Relaxed point defects in Mg6TiO8 (Fm-3m)

Each is one defect in a periodic cell, named by the atoms that it adds and removes. Nearby atoms may have rearranged, and its site needn't be the most stable one. Unless it was free, the lattice is the bulk crystal's, which may come from another functional.

One O vacancy (Mg36O47Ti6, charge +2), loosely relaxed in r2SCAN:
89
Lattice="8.4272 4.2136 -4.2136 4.2136 -8.4272 -4.2136 -4.2136 -4.2136 -8.4272" pbc="T T T"
O 6.348 -6.349 -14.776
Mg 6.27 -8.436 -14.696
O 8.453 -6.183 -12.65
O 6.47 -4.29 -12.653
Mg 2.073 -10.298 -12.643
O 2.246 -8.358 -12.638
Ti 4.218 -8.406 -12.632
O 6.172 -8.442 -12.65
O 4.225 -6.47 -12.644
Mg 6.33 -6.339 -12.635
Mg 6.288 -2.345 -12.642
O 4.3 -1.898 -12.639
O 4.203 -8.432 -10.691
O -0.048 -4.211 -10.68
O 8.429 -4.214 -10.696
O 4.302 -0.005 -10.746
O 2.101 -10.577 -10.574
O 6.319 -2.067 -10.577
Mg 0.016 -10.536 -10.53
Mg 2.117 -8.39 -10.52
Mg -0.006 -6.305 -10.528
O 2.101 -6.308 -10.526
Mg 4.219 -6.313 -10.534
O 6.33 -6.327 -10.543
Mg 8.428 -6.332 -10.538
Mg 2.102 -4.219 -10.524
Mg 6.337 -4.246 -10.515
Mg -0.019 -2.12 -10.524
O 2.12 -2.094 -10.55
Mg 4.224 -2.125 -10.519
O 0.005 -8.435 -10.392
O 4.228 -4.208 -10.39
Mg 6.288 -0.002 -10.301
Mg 6.335 -6.305 -8.458
Ti 0.011 -8.447 -8.44
O 1.964 -8.424 -8.43
O -0.042 -6.474 -8.428
O 8.424 -6.475 -8.426
Mg 2.107 -6.304 -8.437
O 4.224 -6.173 -8.426
O 2.255 -4.214 -8.43
Ti 4.216 -4.214 -8.431
O 6.182 -4.215 -8.43
O 10.622 -4.214 -8.43
Ti 12.417 -4.217 -8.427
O 4.228 -2.254 -8.436
Mg 2.102 -2.12 -8.425
Mg 6.336 -2.129 -8.398
O -0.049 -1.963 -8.433
O 8.428 -1.948 -8.429
O 6.472 0.009 -8.356
O 4.224 -4.218 -6.471
O 8.454 0.006 -6.461
Mg 2.065 -8.421 -6.375
O 6.309 -6.364 -6.28
Mg -0.012 -6.31 -6.334
O 2.12 -6.334 -6.31
Mg 4.227 -6.304 -6.341
Mg 2.106 -4.208 -6.341
Mg 6.335 -4.186 -6.339
Mg -0.005 -2.115 -6.34
O 2.101 -2.118 -6.336
Mg 4.22 -2.11 -6.331
O 6.33 -2.101 -6.317
Mg 8.428 -2.106 -6.311
Mg 2.106 -0.006 -6.339
Mg 6.33 -0.009 -6.305
O 6.347 2.132 -6.295
O -0.043 -4.215 -6.169
O 8.423 -4.218 -6.17
O 4.225 0 -6.173
O 4.296 -8.427 -6.109
Mg 2.118 -2.125 -4.254
O 2.247 -0.006 -4.286
O 4.295 -6.535 -4.218
Mg 2.066 -6.268 -4.223
Ti 0.012 -4.205 -4.195
O 1.964 -4.214 -4.221
O 0.005 -2.253 -4.21
Mg -2.086 -2.091 -4.191
Mg 6.319 -2.092 -4.211
O 4.202 -1.952 -4.212
Ti 4.22 -0.012 -4.237
O 6.173 0.006 -4.203
Mg 6.273 2.051 -4.208
Mg 2.074 0 -2.345
Mg 2.128 -4.239 -2.126
Mg 0.016 -2.115 -2.109
O 2.1 -2.069 -2.067

One Mg vacancy (Mg35O48Ti6, charge -2), loosely relaxed in r2SCAN:
89
Lattice="8.4272 4.2136 -4.2136 4.2136 -8.4272 -4.2136 -4.2136 -4.2136 -8.4272" pbc="T T T"
O 6.173 -6.32 -14.752
Mg 4.213 -10.529 -14.744
Mg 6.388 -8.357 -14.739
Mg 6.387 -6.335 -12.715
Mg 10.471 -6.331 -12.703
O 4.219 -1.987 -12.679
Ti 0.001 -12.578 -12.587
Mg 2.037 -10.525 -12.572
O 2.243 -8.431 -12.64
Ti 4.215 -8.429 -12.644
O 6.186 -8.427 -12.646
O 4.192 -6.479 -12.63
Mg 2.099 -6.331 -12.63
O 6.468 -4.224 -12.648
O 8.425 -6.142 -12.499
O 4.233 -8.414 -10.694
O 0 -4.209 -10.681
O 8.431 -4.18 -10.654
O 4.213 -0.147 -10.716
Mg -2.047 -8.489 -10.551
Mg 6.352 -4.22 -10.558
Mg 4.223 -2.146 -10.594
O 2.253 -10.536 -10.534
Mg 2.035 -8.498 -10.546
Mg 6.326 -8.415 -10.548
Mg -0.008 -6.285 -10.48
O 2.111 -6.304 -10.54
Mg 4.213 -6.328 -10.543
O 6.317 -6.323 -10.52
Mg 8.438 -6.264 -10.5
Mg 2.109 -4.215 -10.537
O 2.103 -2.125 -10.534
O 6.315 -2.122 -10.532
Mg 6.259 0.06 -10.527
O -0.002 -8.283 -10.36
O 4.217 -4.221 -10.392
Ti 0.005 -8.485 -8.491
Mg 6.318 -2.098 -8.451
O 1.966 -8.431 -8.437
O 8.43 -6.465 -8.424
O -0.003 -6.435 -8.395
Mg -2.105 -6.322 -8.43
Mg 2.077 -6.342 -8.437
Mg 6.321 -6.322 -8.429
O 4.213 -6.176 -8.436
O -2.251 -4.208 -8.428
O 2.258 -4.211 -8.432
Ti 4.212 -4.22 -8.435
O 6.168 -4.216 -8.427
O 10.681 -4.212 -8.421
O 4.212 -2.267 -8.432
Mg 2.114 -2.098 -8.443
O 0.02 -1.951 -8.444
O 8.407 -1.95 -8.432
O 6.454 0.002 -8.432
O 4.214 -4.216 -6.482
O 8.406 0 -6.483
Mg 4.204 -6.379 -6.36
Mg 2.108 -8.427 -6.323
Mg 0.001 -6.328 -6.331
O 2.113 -6.316 -6.339
O 6.324 -6.318 -6.34
Mg 2.108 -4.236 -6.316
Mg 6.312 -4.227 -6.313
Mg 0.021 -2.106 -6.325
O 2.124 -2.109 -6.322
Mg 4.214 -2.107 -6.324
O 6.303 -2.107 -6.323
Mg 8.406 -2.109 -6.322
Mg 6.318 0.021 -6.331
O 6.315 2.102 -6.308
O 4.212 -8.465 -6.21
O 0.02 -4.215 -6.166
O 8.406 -4.229 -6.167
O 4.211 0.001 -6.165
O 4.214 -6.496 -4.361
Mg 2.169 -6.309 -4.157
Ti 0 -4.214 -4.216
O 1.97 -4.215 -4.218
O 0.018 -2.265 -4.216
Mg 2.107 -2.116 -4.194
O 4.213 -1.95 -4.215
O 2.26 0.001 -4.221
Ti 4.215 0.004 -4.212
O 6.168 -0.004 -4.214
Mg 6.352 2.126 -4.21
Mg 0.001 -2.102 -2.103
O 2.114 -2.092 -2.113
Mg 2.078 0.006 -2.09

One interstitial O atom (Mg36O49Ti6, charge -2), loosely relaxed in r2SCAN:
91
Lattice="8.4272 4.2136 -4.2136 4.2136 -8.4272 -4.2136 -4.2136 -4.2136 -8.4272" pbc="T T T"
Mg 6.342 -8.432 -14.749
O 6.321 -6.301 -14.734
Mg 8.421 -6.317 -14.721
Mg 6.317 -4.207 -14.741
Mg 1.902 -10.123 -12.698
O 4.192 -1.96 -12.65
Ti 4.327 -8.438 -12.567
O 6.296 -8.424 -12.616
Mg 2.051 -6.512 -12.625
O 4.298 -6.453 -12.635
Mg 6.351 -6.333 -12.616
O 8.427 -6.157 -12.619
O 6.463 -4.206 -12.634
Ti 8.407 -4.197 -12.62
Mg 6.296 -2.099 -12.639
O 2.595 -8.353 -12.169
O -0.009 -4.225 -10.683
O 8.4 -4.206 -10.66
O 4.213 0.001 -10.676
Mg 4.235 -6.337 -10.559
Mg 2.096 -4.24 -10.613
O 2.106 -2.088 -10.571
Mg 4.192 -2.108 -10.582
O 2.085 -10.503 -10.482
O 4.41 -8.435 -10.544
Mg 0.005 -6.303 -10.506
O 2.1 -6.337 -10.497
O 6.353 -6.301 -10.531
Mg 8.419 -6.291 -10.492
O 4.182 -4.227 -10.517
Mg 6.288 -4.219 -10.538
Mg 0.02 -2.166 -10.477
O 6.299 -2.102 -10.547
Mg 8.365 -2.137 -10.499
O -0.002 -8.42 -10.337
Mg 2.243 -8.405 -10.314
O 2.086 -4.202 -8.637
Ti 4.129 -4.212 -8.552
O 4.204 -6.181 -8.492
O 6.131 -4.211 -8.47
O 4.207 -2.269 -8.53
O 1.953 -8.415 -8.354
O -0.026 -6.467 -8.405
O 8.421 -6.465 -8.406
Mg 6.262 -6.379 -8.442
Mg 2.11 -6.275 -8.411
O -2.287 -4.225 -8.431
O 10.656 -4.21 -8.431
Mg 2.164 -2.109 -8.427
Mg 6.224 -2.067 -8.423
Mg 10.494 -2.108 -8.422
O 8.385 -1.954 -8.403
O 0.053 -1.947 -8.41
O 6.43 0.009 -8.408
Ti 8.39 -0.002 -8.392
Mg 6.286 2.086 -8.382
O 3.669 -4.255 -6.845
Mg 1.835 -4.211 -6.485
Mg 6.552 -4.237 -6.533
O 8.407 0.007 -6.45
O 6.381 -6.37 -6.378
Mg 2.113 -8.386 -6.303
O 2.013 -6.312 -6.302
Mg -2.137 -4.173 -6.349
O 2.084 -2.154 -6.288
Mg -0.023 -2.07 -6.317
O 6.352 -2.108 -6.336
Mg 8.434 -2.083 -6.255
Mg 2.201 -0.057 -6.323
Mg 6.27 -0.044 -6.296
O 6.307 2.115 -6.303
Mg 8.402 2.11 -6.298
O 4.203 -8.415 -6.161
Mg 4.251 -6.002 -6.184
O -0.101 -4.21 -6.161
O 8.488 -4.208 -6.142
O 4.225 0.046 -6.14
Mg 4.275 -2.632 -6.01
O 5.174 -4.333 -5.235
Ti 4.224 -8.402 -4.235
O 1.893 -4.213 -4.204
O -0.04 -2.257 -4.185
Mg 2.063 -2.094 -4.206
O 2.255 -0.023 -4.208
Ti 4.209 -0.007 -4.224
O 6.156 -0.027 -4.226
Mg 6.3 2.125 -4.211
O 4.127 -6.499 -4.143
O 4.171 -1.956 -4.131
O 2.082 -2.113 -2.091
Mg 2.108 0.031 -2.098

One interstitial O atom (Mg36O49Ti6, charge -1, atomic moments summing to 0.9 μB), loosely relaxed in r2SCAN:
91
Lattice="8.4272 4.2136 -4.2136 4.2136 -8.4272 -4.2136 -4.2136 -4.2136 -8.4272" pbc="T T T"
Mg 6.33 -8.43 -14.744
O 6.315 -6.309 -14.737
Mg 8.42 -6.315 -14.73
Mg 2.027 -10.381 -12.648
Ti 4.289 -8.438 -12.582
O 6.248 -8.431 -12.618
O 4.254 -6.469 -12.637
Mg 6.335 -6.326 -12.626
O 8.423 -6.167 -12.622
O 6.461 -4.209 -12.635
Ti 8.409 -4.206 -12.63
Mg 6.303 -2.095 -12.635
O 4.201 -1.959 -12.645
O 2.493 -8.428 -12.296
O -0.011 -4.21 -10.674
O 8.406 -4.211 -10.667
O 4.209 -0.003 -10.674
O 4.341 -8.431 -10.59
Mg 4.216 -6.333 -10.553
Mg 2.092 -4.234 -10.583
O 2.104 -2.098 -10.553
Mg 4.196 -2.105 -10.555
O 2.092 -10.529 -10.49
Mg -0.007 -6.31 -10.514
O 2.094 -6.336 -10.513
O 6.337 -6.311 -10.531
Mg 8.42 -6.313 -10.511
O 4.188 -4.22 -10.463
Mg 6.298 -4.217 -10.538
Mg 0.01 -2.14 -10.501
O 6.302 -2.103 -10.537
Mg 8.388 -2.124 -10.512
O 0 -8.423 -10.354
Mg 2.19 -8.423 -10.387
O 2.154 -4.215 -8.56
O 4.2 -6.181 -8.465
Ti 4.147 -4.222 -8.505
O 6.136 -4.212 -8.452
O 4.209 -2.263 -8.461
O 1.951 -8.426 -8.38
O -0.023 -6.468 -8.41
O 8.415 -6.457 -8.418
Mg 6.282 -6.352 -8.435
Mg 2.094 -6.301 -8.416
O -2.276 -4.191 -8.424
O 10.659 -4.217 -8.424
Mg 2.131 -2.115 -8.429
Mg 6.269 -2.076 -8.429
Mg 10.511 -2.104 -8.421
O 0.033 -1.964 -8.418
O 8.402 -1.957 -8.413
O 6.451 0.007 -8.413
Ti 8.409 0 -8.405
Mg 6.298 2.09 -8.395
O 3.842 -4.24 -6.716
Mg 6.481 -4.22 -6.475
O 8.419 0.01 -6.458
Mg 1.941 -4.214 -6.408
Mg 2.101 -8.407 -6.307
O 2.047 -6.322 -6.309
O 6.342 -6.331 -6.344
Mg 4.208 -6.184 -6.258
Mg -2.124 -4.192 -6.326
Mg -0.016 -2.089 -6.312
O 2.084 -2.127 -6.306
O 6.35 -2.095 -6.345
Mg 8.43 -2.084 -6.278
Mg 2.158 -0.027 -6.308
Mg 6.298 -0.025 -6.3
O 6.309 2.108 -6.306
Mg 8.412 2.115 -6.308
O 4.202 -8.405 -6.161
O -0.057 -4.213 -6.167
Mg 4.221 -2.297 -6.211
O 4.219 -0.014 -6.154
O 8.457 -4.213 -6.145
O 5.097 -4.199 -5.124
Ti 4.207 -8.415 -4.218
O 4.158 -6.5 -4.164
O 1.918 -4.212 -4.212
O -0.024 -2.255 -4.194
Mg 6.251 -2.251 -4.214
Mg 2.082 -2.099 -4.206
O 4.159 -1.918 -4.151
O 2.245 0.002 -4.203
Ti 4.208 0 -4.211
O 6.158 -0.02 -4.219
Mg 6.304 2.112 -4.209
Mg 2.107 -4.205 -2.104
O 2.087 -2.101 -2.089
Mg 2.099 0.025 -2.099

One interstitial Ti atom (Mg36O48Ti7, charge +3, atomic moments summing to 0.9 μB), loosely relaxed in r2SCAN:
91
Lattice="8.4272 4.2136 -4.2136 4.2136 -8.4272 -4.2136 -4.2136 -4.2136 -8.4272" pbc="T T T"
Mg 6.308 -8.431 -14.764
Mg 8.423 -6.389 -14.69
O 6.31 -6.327 -14.743
Mg 6.255 -4.211 -14.691
O 8.424 -6.153 -12.662
O 6.487 -4.211 -12.66
Mg 2.164 -10.593 -12.642
O 2.119 -8.428 -12.642
Ti 4.257 -8.427 -12.645
O 6.15 -8.427 -12.644
O 4.203 -6.48 -12.64
Mg 2.166 -6.26 -12.643
Mg 6.308 -6.312 -12.644
Ti 8.428 -4.214 -12.567
O 4.212 -1.941 -12.639
Ti 4.213 -0.046 -12.641
O 4.199 -8.427 -10.698
O 0 -4.226 -10.7
O 8.425 -4.218 -10.698
O 4.211 0.012 -10.695
O -0.001 -8.427 -10.613
Mg 8.427 -6.353 -10.553
O 2.11 -10.542 -10.529
Mg 2.169 -8.43 -10.48
Mg 6.312 -8.426 -10.529
Mg -0.001 -6.257 -10.48
O 2.116 -6.311 -10.527
Mg 4.214 -6.342 -10.537
O 6.32 -6.316 -10.537
Mg 2.09 -4.208 -10.541
Mg 6.319 -4.213 -10.537
Mg 0 -2.113 -10.527
O 2.107 -2.108 -10.533
Mg 4.212 -2.075 -10.521
O 6.319 -2.11 -10.535
O 4.214 -4.21 -10.374
Ti 4.21 -4.212 -8.505
Mg 2.114 -10.528 -8.431
O 1.936 -8.428 -8.449
O -0.002 -6.49 -8.449
O 8.427 -6.486 -8.435
Mg -2.102 -6.315 -8.428
Mg 2.106 -6.32 -8.43
Mg 6.314 -6.327 -8.43
O 4.214 -6.15 -8.411
O -2.269 -4.205 -8.428
O 2.275 -4.213 -8.41
O 6.151 -4.217 -8.414
O 10.69 -4.209 -8.432
O 4.215 -2.273 -8.412
Mg 10.473 -2.168 -8.43
Mg 2.098 -2.113 -8.428
Mg 6.331 -2.115 -8.429
O -0.01 -1.947 -8.43
O 8.436 -1.946 -8.434
O 6.489 0 -8.43
Ti 8.383 0.002 -8.426
O 8.44 0.003 -6.485
Mg 4.213 -6.384 -6.38
Mg 2.043 -4.21 -6.38
Mg 6.384 -4.215 -6.382
Mg 4.215 -2.039 -6.384
Mg 2.122 -8.432 -6.319
Mg -0.003 -6.299 -6.323
O 2.096 -6.33 -6.333
O 6.326 -6.328 -6.33
Mg -2.101 -4.214 -6.331
Mg -0.002 -2.106 -6.324
O 2.1 -2.098 -6.33
O 6.328 -2.099 -6.33
Mg 8.426 -2.107 -6.323
Mg 6.331 0.004 -6.31
O 6.318 2.109 -6.326
O 4.212 -8.415 -6.159
O 0.012 -4.213 -6.16
O 4.213 -4.215 -6.245
O 8.412 -4.217 -6.16
O 4.214 -0.013 -6.164
O 4.211 -6.335 -4.216
O 2.093 -4.214 -4.218
Ti 4.213 -4.214 -4.215
O 0.008 -2.265 -4.217
O 4.215 -2.092 -4.217
Mg 2.047 -2.049 -4.217
O 2.267 -0.009 -4.219
Ti 4.213 0.047 -4.217
O 6.163 -0.006 -4.214
Mg 6.319 2.106 -4.216
Mg -0.002 -2.102 -2.12
O 2.099 -2.098 -2.102
Mg 2.106 0.001 -2.11

O in place of one Mg atom (Mg35O49Ti6, charge +2), loosely relaxed in r2SCAN:
90
Lattice="8.4272 4.2136 -4.2136 4.2136 -8.4272 -4.2136 -4.2136 -4.2136 -8.4272" pbc="T T T"
Mg 4.241 -10.517 -14.755
Mg 6.391 -8.4 -14.711
O 6.165 -6.326 -14.743
Mg 6.391 -6.357 -12.668
Mg 10.472 -6.353 -12.669
O 6.515 -4.237 -12.703
O 4.227 -1.984 -12.673
Mg 2.255 -10.556 -12.619
O 2.284 -8.456 -12.612
Ti 4.263 -8.42 -12.649
O 6.205 -8.427 -12.641
O 4.211 -6.476 -12.64
Mg 2.086 -6.337 -12.624
Ti 4.228 -0.136 -12.551
O 8.438 -6.157 -12.504
Ti 8.441 -4.306 -12.506
O 0.006 -10.069 -10.998
O 0.004 -8.713 -10.718
O 4.272 -8.425 -10.685
O -0.009 -4.171 -10.667
O 8.44 -4.182 -10.659
O 4.224 -0.139 -10.699
Mg 4.241 -6.314 -10.552
O 6.328 -2.126 -10.564
O 2.264 -10.539 -10.53
Mg 2.254 -8.451 -10.514
O 2.079 -6.354 -10.54
O 6.337 -6.307 -10.534
Mg 8.432 -6.339 -10.477
Mg -0.002 -6.156 -10.513
Mg 2.116 -4.201 -10.539
Mg 6.298 -4.225 -10.52
Mg 4.219 -2.165 -10.515
O 2.124 -2.107 -10.549
Mg 6.26 0.028 -10.503
O 4.215 -4.225 -10.397
O 1.934 -8.444 -8.483
O 0.001 -6.534 -8.519
Mg 2.085 -6.328 -8.46
O 4.204 -6.187 -8.471
O 8.429 -6.459 -8.418
Mg -2.065 -6.35 -8.439
Mg 6.329 -6.316 -8.441
O -2.279 -4.159 -8.411
O 2.257 -4.234 -8.43
Ti 4.207 -4.216 -8.429
O 6.163 -4.228 -8.425
O 10.729 -4.153 -8.404
O 4.215 -2.274 -8.423
Mg 2.13 -2.118 -8.435
Mg 6.299 -2.126 -8.429
Mg 10.389 -2.135 -8.397
O 0.059 -1.956 -8.43
O 8.369 -1.956 -8.436
O 6.444 -0.002 -8.426
Ti 8.381 0.002 -8.431
Mg 4.212 -6.341 -6.486
O 4.207 -4.257 -6.467
O 8.37 0.008 -6.472
Mg 2.148 -8.417 -6.292
Mg -0.02 -6.292 -6.337
O 2.117 -6.331 -6.303
O 6.293 -6.315 -6.289
Mg 2.127 -4.23 -6.307
Mg 6.299 -4.232 -6.304
Mg 0.098 -2.117 -6.311
O 2.138 -2.123 -6.306
Mg 4.214 -2.12 -6.307
O 6.292 -2.124 -6.304
Mg 8.337 -2.118 -6.309
Mg 2.13 0.007 -6.31
Mg 6.299 0.001 -6.301
Mg 10.389 -0.031 -6.293
O 6.328 2.136 -6.301
O 0.006 -4.221 -6.169
O 8.424 -4.215 -6.165
O 4.215 -0.004 -6.153
O 4.215 -8.337 -6.109
O 1.932 -4.244 -4.183
O 0.005 -2.26 -4.207
Mg 2.126 -2.121 -4.199
O 4.207 -1.961 -4.17
O 2.257 0.003 -4.194
Ti 4.207 0.001 -4.211
O 6.163 -0.003 -4.199
Mg 6.297 2.092 -4.204
O 4.217 -6.137 -3.928
Mg -0.02 -2.091 -2.136
O 2.118 -2.125 -2.097
Mg 2.085 0.032 -2.1

O in place of one Mg atom (Mg35O49Ti6, charge -2), loosely relaxed in r2SCAN:
90
Lattice="8.4272 4.2136 -4.2136 4.2136 -8.4272 -4.2136 -4.2136 -4.2136 -8.4272" pbc="T T T"
Ti 8.433 -8.311 -16.697
Mg 6.113 -8.353 -14.814
O 8.889 -7.684 -14.832
O 6.135 -6.314 -14.76
Mg 6.406 -6.347 -12.733
Mg 10.454 -6.347 -12.745
Mg 2.01 -10.487 -12.561
O 2.227 -8.408 -12.633
Ti 4.193 -8.419 -12.615
O 6.143 -8.409 -12.649
O 4.173 -6.464 -12.638
Mg 2.085 -6.319 -12.626
O 6.466 -4.216 -12.641
O 4.224 -1.96 -12.644
O 8.427 -6.129 -12.473
O 4.248 -8.381 -10.684
O -0.023 -4.217 -10.68
Mg 6.342 -8.388 -10.552
Mg 6.367 -4.225 -10.551
O 8.432 -4.173 -10.647
Mg 4.23 -2.274 -10.614
O 2.04 -2.175 -10.552
O 3.778 -0.398 -10.559
O 2.357 -10.462 -10.549
Mg -2.04 -8.485 -10.539
Mg 2.05 -8.471 -10.533
Mg -0.015 -6.283 -10.482
O 2.104 -6.301 -10.53
Mg 4.22 -6.312 -10.55
O 6.324 -6.311 -10.516
Mg 8.443 -6.255 -10.484
Mg 2.078 -4.227 -10.527
Mg -0.037 -2.127 -10.505
O 6.312 -2.087 -10.539
O 0.003 -8.282 -10.353
O 4.216 -4.251 -10.397
Ti 0.007 -8.48 -8.484
Mg 2.128 -2.068 -8.475
Mg 6.311 -2.073 -8.46
O 1.964 -8.424 -8.427
O 8.42 -6.46 -8.414
O -0.005 -6.432 -8.391
Mg -2.105 -6.312 -8.435
Mg 2.074 -6.332 -8.429
Mg 6.318 -6.316 -8.427
O 4.212 -6.177 -8.435
O -2.233 -4.209 -8.433
O 2.263 -4.207 -8.434
Ti 4.212 -4.221 -8.42
O 6.167 -4.208 -8.433
O 10.664 -4.178 -8.435
O 4.216 -2.278 -8.436
O 0.024 -1.934 -8.438
O 8.407 -1.929 -8.435
O 6.494 0.014 -8.437
O 4.217 -4.204 -6.484
O 8.408 0.029 -6.465
Mg 4.202 -6.386 -6.373
Mg -1.906 -4.138 -6.379
Mg 2.12 -8.422 -6.31
Mg 0.028 -6.341 -6.32
O 2.112 -6.306 -6.345
O 6.317 -6.318 -6.338
Mg 2.126 -4.222 -6.316
Mg 6.301 -4.221 -6.312
Mg 0.079 -2.062 -6.303
O 2.139 -2.083 -6.329
Mg 4.214 -2.091 -6.33
O 6.293 -2.086 -6.328
Mg 8.371 -2.064 -6.308
Mg 6.309 0.041 -6.331
O 6.319 2.111 -6.298
O 0.082 -4.205 -6.167
O 8.346 -4.216 -6.172
O 4.213 0.011 -6.166
O 4.213 -8.444 -6.138
O 4.193 -6.451 -4.413
Mg 2.172 -6.276 -4.166
Ti 0.02 -4.189 -4.186
O 1.984 -4.197 -4.205
O 0.046 -2.249 -4.197
Mg 2.125 -2.103 -4.185
O 4.212 -1.941 -4.219
O 2.254 0.009 -4.218
Ti 4.207 0.013 -4.209
O 6.16 0 -4.213
Mg 6.349 2.135 -4.204
Mg -0.001 -2.066 -2.076
O 2.111 -2.095 -2.105
Mg 2.06 0.005 -2.073

O in place of one Mg atom (Mg35O49Ti6, charge -4), loosely relaxed in r2SCAN:
90
Lattice="8.4272 4.2136 -4.2136 4.2136 -8.4272 -4.2136 -4.2136 -4.2136 -8.4272" pbc="T T T"
Ti 8.422 -8.189 -16.61
Mg 6.41 -8.339 -14.708
O 6.111 -6.287 -14.713
Mg 6.354 -4.258 -14.724
Mg 6.41 -6.332 -12.719
O 4.223 -2.023 -12.689
Ti 4.214 -8.467 -12.634
O 2.229 -8.426 -12.601
O 6.197 -8.404 -12.637
O 4.174 -6.483 -12.63
Mg 2.097 -6.344 -12.626
O 6.483 -4.234 -12.633
O 8.477 -6.131 -12.478
Mg 1.626 -10.357 -12.32
O 0.259 -11.111 -11.107
O 4.29 -8.376 -10.688
O -0.026 -4.236 -10.683
Mg 4.249 -2.362 -10.724
Mg 4.239 -6.322 -10.573
O 8.449 -4.179 -10.646
Mg 2.133 -8.431 -10.455
Mg -0.033 -6.288 -10.483
O 2.102 -6.304 -10.529
O 6.358 -6.321 -10.535
Mg 8.475 -6.263 -10.499
Mg 2.078 -4.241 -10.533
Mg 6.402 -4.234 -10.547
Mg 10.547 -4.163 -10.464
O 2.011 -2.239 -10.55
O 6.335 -2.204 -10.524
Mg -0.027 -2.13 -10.489
O 4.037 -0.567 -10.545
O 2.433 -10.394 -10.387
O 4.223 -4.29 -10.414
O 0.027 -8.265 -10.342
Mg 5.81 0.315 -10.316
Ti 0.009 -8.482 -8.483
Mg 6.357 -6.323 -8.462
O 4.224 -6.192 -8.515
Mg 2.179 -2.081 -8.498
Mg 6.309 -2.088 -8.483
Mg 2.174 -10.43 -8.406
O 1.976 -8.367 -8.397
O 8.447 -6.477 -8.439
O -0.032 -6.42 -8.409
Mg 2.025 -6.296 -8.436
Mg -2.119 -6.229 -8.382
O -2.281 -4.156 -8.379
O 2.278 -4.218 -8.445
Ti 4.23 -4.214 -8.428
O 6.184 -4.235 -8.443
O 10.658 -4.161 -8.373
O 4.235 -2.301 -8.41
O 0.116 -1.935 -8.422
O 8.382 -1.925 -8.43
O 6.444 0.047 -8.405
Mg 4.206 -6.52 -6.586
O 4.234 -4.194 -6.517
O 8.396 0.016 -6.469
O 2.039 -6.304 -6.425
O 6.352 -6.332 -6.442
Mg 0.094 -2.152 -6.353
Mg -0.022 -6.289 -6.344
Mg 2.176 -4.268 -6.28
Mg 6.3 -4.282 -6.307
O 2.165 -2.103 -6.323
Mg 4.231 -2.108 -6.324
O 6.301 -2.119 -6.322
Mg 8.381 -2.099 -6.321
Mg 2.143 0.016 -6.346
Mg 6.338 0.036 -6.315
O 6.324 2.122 -6.284
Mg 8.45 2.144 -6.256
O 4.205 -8.486 -6.232
O 4.234 -0.005 -6.173
O 0.125 -4.202 -6.132
O 8.385 -4.233 -6.149
O 4.074 -6.336 -4.78
Ti 0.005 -4.198 -4.238
O 1.989 -4.193 -4.173
O 0.072 -2.254 -4.158
Mg 2.116 -2.101 -4.169
O 4.218 -1.961 -4.218
O 2.273 -0.002 -4.247
Ti 4.215 0.005 -4.209
O 6.166 -0.032 -4.214
Mg 6.38 2.173 -4.18
Mg 2.229 -6.251 -4.118
O 2.128 -2.087 -2.091
Mg 2.047 0.034 -2.006

O in place of one Mg atom (Mg35O49Ti6, charge +1, atomic moments summing to 0.9 μB), loosely relaxed in r2SCAN:
90
Lattice="8.4272 4.2136 -4.2136 4.2136 -8.4272 -4.2136 -4.2136 -4.2136 -8.4272" pbc="T T T"
Mg 4.234 -10.519 -14.749
Mg 6.378 -8.383 -14.715
O 6.139 -6.324 -14.745
Ti 4.248 -8.412 -12.656
Mg 6.378 -6.354 -12.686
Mg 10.489 -6.349 -12.687
O 6.512 -4.234 -12.695
O 4.226 -1.98 -12.674
Mg 2.241 -10.547 -12.598
O 2.283 -8.454 -12.615
O 6.202 -8.425 -12.643
O 4.204 -6.472 -12.629
Mg 2.095 -6.344 -12.626
O 8.439 -6.165 -12.504
Ti 8.442 -4.32 -12.516
Ti 4.229 -0.126 -12.535
O 0.003 -10.074 -10.994
O 0.005 -8.699 -10.697
O 4.273 -8.418 -10.686
O -0.007 -4.179 -10.67
O 8.44 -4.182 -10.661
O 4.225 -0.138 -10.69
Mg 4.235 -6.32 -10.55
O 6.327 -2.132 -10.562
O 2.293 -10.536 -10.533
Mg 2.241 -8.471 -10.522
O 2.077 -6.351 -10.541
O 6.334 -6.309 -10.531
Mg 8.432 -6.338 -10.484
Mg -0.002 -6.174 -10.516
Mg 2.116 -4.204 -10.538
Mg 6.298 -4.228 -10.525
Mg 4.218 -2.157 -10.517
O 2.121 -2.111 -10.546
Mg 6.275 0.045 -10.507
O 4.214 -4.222 -10.395
O 1.938 -8.441 -8.477
O 0.004 -6.54 -8.515
Mg 2.086 -6.333 -8.462
O 4.207 -6.186 -8.463
O 8.428 -6.46 -8.419
Mg -2.063 -6.347 -8.438
Mg 6.33 -6.318 -8.438
O -2.275 -4.165 -8.415
O 2.255 -4.233 -8.431
Ti 4.203 -4.216 -8.431
O 6.158 -4.228 -8.424
O 10.726 -4.16 -8.407
O 4.215 -2.275 -8.423
Mg 2.124 -2.109 -8.434
Mg 6.306 -2.116 -8.431
Mg 10.405 -2.126 -8.379
O 0.059 -1.955 -8.437
O 8.372 -1.958 -8.437
O 6.445 0.001 -8.429
Ti 8.395 0.009 -8.437
Mg 4.211 -6.339 -6.468
O 4.207 -4.254 -6.47
O 8.372 0.008 -6.47
Mg 2.151 -8.417 -6.295
Mg -0.016 -6.292 -6.326
O 2.121 -6.332 -6.306
O 6.29 -6.314 -6.29
Mg 2.117 -4.23 -6.304
Mg 6.309 -4.23 -6.298
Mg 0.084 -2.111 -6.317
O 2.136 -2.12 -6.308
Mg 4.213 -2.121 -6.307
O 6.291 -2.121 -6.306
Mg 8.348 -2.12 -6.308
Mg 2.124 0.006 -6.319
Mg 6.306 0.003 -6.312
Mg 10.404 -0.049 -6.302
O 6.327 2.134 -6.296
O 0.013 -4.227 -6.172
O 8.417 -4.227 -6.169
O 4.216 -0.005 -6.154
O 4.218 -8.34 -6.102
O 1.932 -4.24 -4.187
O 0.013 -2.256 -4.201
Mg 2.117 -2.124 -4.198
O 4.208 -1.957 -4.174
O 2.255 0.003 -4.195
Ti 4.203 0.003 -4.213
O 6.158 -0.004 -4.2
Mg 6.298 2.097 -4.2
O 4.218 -6.159 -3.944
Mg -0.016 -2.102 -2.137
O 2.121 -2.122 -2.095
Mg 2.086 0.034 -2.096
